Relaxed structures from a DFT study of Rh(PF3)2 adsorbed on Rh(111)

They can include metastable forms and reference structures, such as a clean host or a free molecule. Learned potentials proposed many of the starting structures, and made any amorphous part.

A slab (F6P2Rh65), relaxed in rev-vdW-DF2 with the first 32 atoms held:
73
Lattice="10.7803 0 0 -5.3901 9.336 0 0 0 25" pbc="T T F"
Rh 0 1.556 6
Rh 2.695 1.556 6
Rh 5.39 1.556 6
Rh 8.085 1.556 6
Rh -1.347 3.89 6
Rh 1.347 3.89 6
Rh 4.043 3.89 6
Rh 6.738 3.89 6
Rh -2.695 6.224 6
Rh 0 6.224 6
Rh 2.695 6.224 6
Rh 5.39 6.224 6
Rh -4.043 8.558 6
Rh -1.348 8.558 6
Rh 1.348 8.558 6
Rh 4.043 8.558 6
Rh 1.347 0.778 8.2
Rh 4.043 0.778 8.2
Rh 6.738 0.778 8.2
Rh 9.433 0.778 8.2
Rh 0 3.112 8.2
Rh 2.695 3.112 8.2
Rh 5.39 3.112 8.2
Rh 8.085 3.112 8.2
Rh -1.347 5.446 8.2
Rh 1.347 5.446 8.2
Rh 4.043 5.446 8.2
Rh 6.738 5.446 8.2
Rh -2.695 7.78 8.2
Rh 0 7.78 8.2
Rh 2.695 7.78 8.2
Rh 5.39 7.78 8.2
Rh 0.002 0.004 10.371
Rh 8.074 0.003 10.367
Rh -1.349 2.348 10.37
Rh 1.338 2.34 10.363
Rh 4.035 2.337 10.362
Rh 6.733 2.34 10.365
Rh -2.686 4.681 10.381
Rh -0.009 4.669 10.38
Rh 2.685 4.673 10.359
Rh 5.386 4.671 10.368
Rh -4.039 7.001 10.367
Rh -1.345 6.999 10.365
Rh 1.333 6.994 10.379
Rh 4.031 7 10.369
Rh -2.7 9.334 10.372
Rh -0.004 9.327 10.375
Rh -0.015 1.535 12.525
Rh 2.683 1.575 12.532
Rh 5.383 1.564 12.528
Rh 8.073 1.557 12.533
Rh 4.039 3.892 12.529
Rh 6.734 3.888 12.532
Rh -2.762 6.214 12.543
Rh 2.703 6.239 12.53
Rh 5.365 6.227 12.53
Rh -4.063 8.566 12.535
Rh -1.354 8.632 12.548
Rh 1.34 8.561 12.542
Rh 4.024 8.561 12.529
Rh -1.363 3.875 12.629
Rh 1.362 3.879 12.594
Rh 0.004 6.219 12.643
P 0.079 4.495 14.458
Rh -1.565 7.19 14.558
F 0.127 3.12 15.298
F 1.223 5.213 15.342
F -1.112 5.094 15.49
F -4.52 8.041 15.646
P -2.959 8.237 15.819
F 2.45 0.479 15.865
F -2.888 7.979 17.376

A slab (F6P2Rh65), relaxed in rev-vdW-DF2 with the first 32 atoms held:
73
Lattice="10.7803 0 0 -5.3901 9.336 0 0 0 25" pbc="T T F"
Rh 0 1.556 6
Rh 2.695 1.556 6
Rh 5.39 1.556 6
Rh 8.085 1.556 6
Rh -1.347 3.89 6
Rh 1.347 3.89 6
Rh 4.043 3.89 6
Rh 6.738 3.89 6
Rh -2.695 6.224 6
Rh 0 6.224 6
Rh 2.695 6.224 6
Rh 5.39 6.224 6
Rh -4.043 8.558 6
Rh -1.348 8.558 6
Rh 1.348 8.558 6
Rh 4.043 8.558 6
Rh 1.347 0.778 8.2
Rh 4.043 0.778 8.2
Rh 6.738 0.778 8.2
Rh 9.433 0.778 8.2
Rh 0 3.112 8.2
Rh 2.695 3.112 8.2
Rh 5.39 3.112 8.2
Rh 8.085 3.112 8.2
Rh -1.347 5.446 8.2
Rh 1.347 5.446 8.2
Rh 4.043 5.446 8.2
Rh 6.738 5.446 8.2
Rh -2.695 7.78 8.2
Rh 0 7.78 8.2
Rh 2.695 7.78 8.2
Rh 5.39 7.78 8.2
Rh 2.689 0.004 10.366
Rh 5.386 0.004 10.366
Rh 8.084 0.014 10.384
Rh -1.347 2.341 10.365
Rh 1.34 2.341 10.371
Rh 4.038 2.335 10.371
Rh 6.744 2.335 10.379
Rh -0.002 4.665 10.376
Rh 2.685 4.668 10.37
Rh 5.386 4.667 10.368
Rh 8.072 4.669 10.357
Rh -1.353 7.004 10.365
Rh 1.34 7.007 10.368
Rh 4.034 7.008 10.368
Rh 6.731 7.005 10.369
Rh 5.379 9.332 10.356
Rh 0.037 1.526 12.535
Rh 2.694 1.561 12.537
Rh 5.382 1.559 12.533
Rh -1.364 3.949 12.539
Rh 4.028 3.894 12.534
Rh 6.718 3.901 12.535
Rh -2.705 6.234 12.532
Rh -0.007 6.233 12.538
Rh 2.686 6.223 12.532
Rh 5.378 6.229 12.532
Rh -4.05 8.556 12.534
Rh -1.352 8.562 12.53
Rh 1.338 8.562 12.534
Rh 4.035 8.552 12.537
Rh 8.069 1.557 12.575
Rh 1.33 3.886 12.556
Rh -1.184 2.436 14.606
F 6.797 3.739 15.639
F 3.936 8.696 15.638
P 10.041 0.749 15.908
P 8.357 3.663 15.911
F 0.744 0.212 16.009
F -2.146 5.216 16.013
F 9.742 0.825 17.456
F 8.272 3.364 17.457

A slab (F6P2Rh65), relaxed in rev-vdW-DF2 with the first 32 atoms held:
73
Lattice="10.7803 0 0 -5.3901 9.336 0 0 0 25" pbc="T T F"
Rh 0 1.556 6
Rh 2.695 1.556 6
Rh 5.39 1.556 6
Rh 8.085 1.556 6
Rh -1.347 3.89 6
Rh 1.347 3.89 6
Rh 4.043 3.89 6
Rh 6.738 3.89 6
Rh -2.695 6.224 6
Rh 0 6.224 6
Rh 2.695 6.224 6
Rh 5.39 6.224 6
Rh -4.043 8.558 6
Rh -1.348 8.558 6
Rh 1.348 8.558 6
Rh 4.043 8.558 6
Rh 1.347 0.778 8.2
Rh 4.043 0.778 8.2
Rh 6.738 0.778 8.2
Rh 9.433 0.778 8.2
Rh 0 3.112 8.2
Rh 2.695 3.112 8.2
Rh 5.39 3.112 8.2
Rh 8.085 3.112 8.2
Rh -1.347 5.446 8.2
Rh 1.347 5.446 8.2
Rh 4.043 5.446 8.2
Rh 6.738 5.446 8.2
Rh -2.695 7.78 8.2
Rh 0 7.78 8.2
Rh 2.695 7.78 8.2
Rh 5.39 7.78 8.2
Rh -0.002 0.008 10.373
Rh 2.683 0.007 10.365
Rh 5.374 0.001 10.377
Rh 8.079 0.001 10.371
Rh -1.349 2.335 10.372
Rh 1.339 2.332 10.373
Rh 4.046 2.335 10.36
Rh 6.731 2.334 10.367
Rh -2.698 4.674 10.367
Rh -0.004 4.673 10.371
Rh 2.69 4.67 10.365
Rh 5.385 4.671 10.369
Rh -1.357 7.016 10.377
Rh 1.341 7.006 10.366
Rh 4.038 7.005 10.365
Rh 6.738 6.999 10.36
Rh 2.694 1.613 12.539
Rh 5.392 1.563 12.535
Rh 8.08 1.56 12.534
Rh -1.354 3.893 12.534
Rh 1.338 3.901 12.536
Rh 4.037 3.898 12.533
Rh 6.733 3.892 12.532
Rh -2.7 6.219 12.535
Rh -0.008 6.226 12.534
Rh 2.687 6.229 12.531
Rh 5.38 6.226 12.533
Rh -4.093 8.531 12.54
Rh 1.341 8.564 12.534
Rh 4.028 8.561 12.536
Rh 0 1.556 12.555
Rh -1.343 8.556 12.574
Rh 2.525 0.1 14.606
F -2.594 6.356 15.632
F 5.341 1.35 15.661
P 3.776 1.316 15.911
P -3.306 7.746 15.907
F 3.536 2.877 15.988
F 5.991 7.211 16.01
F 3.829 1.037 17.462
F -3.003 7.818 17.454

A slab (F6P2Rh65), relaxed in rev-vdW-DF2 with the first 32 atoms held:
73
Lattice="10.7803 0 0 -5.3901 9.336 0 0 0 25" pbc="T T F"
Rh 0 1.556 6
Rh 2.695 1.556 6
Rh 5.39 1.556 6
Rh 8.085 1.556 6
Rh -1.347 3.89 6
Rh 1.347 3.89 6
Rh 4.043 3.89 6
Rh 6.738 3.89 6
Rh -2.695 6.224 6
Rh 0 6.224 6
Rh 2.695 6.224 6
Rh 5.39 6.224 6
Rh -4.043 8.558 6
Rh -1.348 8.558 6
Rh 1.348 8.558 6
Rh 4.043 8.558 6
Rh 1.347 0.778 8.2
Rh 4.043 0.778 8.2
Rh 6.738 0.778 8.2
Rh 9.433 0.778 8.2
Rh 0 3.112 8.2
Rh 2.695 3.112 8.2
Rh 5.39 3.112 8.2
Rh 8.085 3.112 8.2
Rh -1.347 5.446 8.2
Rh 1.347 5.446 8.2
Rh 4.043 5.446 8.2
Rh 6.738 5.446 8.2
Rh -2.695 7.78 8.2
Rh 0 7.78 8.2
Rh 2.695 7.78 8.2
Rh 5.39 7.78 8.2
Rh 2.69 0.026 10.393
Rh 1.344 2.346 10.365
Rh 4.036 2.343 10.363
Rh 6.734 2.333 10.361
Rh 9.427 2.333 10.361
Rh 0.005 4.672 10.365
Rh 2.69 4.687 10.393
Rh 5.376 4.673 10.366
Rh 8.08 4.673 10.355
Rh -1.346 7.007 10.364
Rh 1.356 6.995 10.386
Rh 4.021 6.994 10.39
Rh 6.725 7.008 10.364
Rh 0 9.33 10.366
Rh 2.692 9.33 10.362
Rh 5.379 9.331 10.368
Rh -0.028 1.535 12.531
Rh 5.405 1.532 12.527
Rh 8.077 1.551 12.526
Rh -1.382 3.893 12.524
Rh 1.226 3.865 12.514
Rh 4.15 3.856 12.513
Rh 6.755 3.894 12.526
Rh -2.705 6.233 12.526
Rh -0.044 6.224 12.533
Rh 5.411 6.22 12.534
Rh -4.048 8.56 12.529
Rh -1.359 8.562 12.533
Rh 1.331 8.558 12.531
Rh 4.039 8.555 12.526
Rh 2.686 1.599 12.597
Rh 2.685 6.183 12.84
Rh 2.689 3.77 14.547
P 2.652 6.646 14.927
F 2.697 8.149 15.428
F 1.494 0.883 15.626
F 3.897 0.882 15.621
P 2.696 1.906 15.617
F 1.421 6.205 15.83
F 3.812 6.124 15.885
F 2.699 2.198 17.178

A slab (F6P2Rh65), relaxed in rev-vdW-DF2 with the first 32 atoms held:
73
Lattice="10.7803 0 0 -5.3901 9.336 0 0 0 25" pbc="T T F"
Rh 0 1.556 6
Rh 2.695 1.556 6
Rh 5.39 1.556 6
Rh 8.085 1.556 6
Rh -1.347 3.89 6
Rh 1.347 3.89 6
Rh 4.043 3.89 6
Rh 6.738 3.89 6
Rh -2.695 6.224 6
Rh 0 6.224 6
Rh 2.695 6.224 6
Rh 5.39 6.224 6
Rh -4.043 8.558 6
Rh -1.348 8.558 6
Rh 1.348 8.558 6
Rh 4.043 8.558 6
Rh 1.347 0.778 8.2
Rh 4.043 0.778 8.2
Rh 6.738 0.778 8.2
Rh 9.433 0.778 8.2
Rh 0 3.112 8.2
Rh 2.695 3.112 8.2
Rh 5.39 3.112 8.2
Rh 8.085 3.112 8.2
Rh -1.347 5.446 8.2
Rh 1.347 5.446 8.2
Rh 4.043 5.446 8.2
Rh 6.738 5.446 8.2
Rh -2.695 7.78 8.2
Rh 0 7.78 8.2
Rh 2.695 7.78 8.2
Rh 5.39 7.78 8.2
Rh 4.052 2.335 10.348
Rh 0.007 0.004 10.376
Rh 2.698 0.001 10.371
Rh 8.071 0 10.375
Rh -1.346 2.333 10.366
Rh 1.349 2.326 10.374
Rh 6.733 2.334 10.366
Rh -2.696 4.679 10.367
Rh -0.006 4.678 10.369
Rh 2.69 4.672 10.363
Rh 5.387 4.673 10.361
Rh -4.035 7.006 10.368
Rh -1.351 7.026 10.39
Rh 1.337 7.008 10.363
Rh 4.038 7.006 10.363
Rh -0.02 9.333 10.384
Rh 2.7 1.63 12.525
Rh 5.394 1.587 12.527
Rh 8.085 1.567 12.531
Rh -1.35 3.89 12.533
Rh 1.337 3.904 12.536
Rh 4.035 3.901 12.527
Rh 6.735 3.894 12.532
Rh -2.705 6.208 12.531
Rh -0.003 6.215 12.532
Rh 2.689 6.227 12.527
Rh 5.378 6.221 12.527
Rh -4.102 8.524 12.519
Rh 1.353 8.565 12.536
Rh 4.022 8.564 12.531
Rh 0.004 1.563 12.566
Rh -1.348 8.58 12.771
Rh 2.128 0.199 14.607
P -1.1 8.576 14.993
F 0.502 8.304 15.146
F 6.279 6.829 15.898
F -1.471 7.333 15.906
P -4.494 8.405 15.985
F 4.721 8.623 15.953
F 4.385 0.43 16.076
F -4.284 8.539 17.544
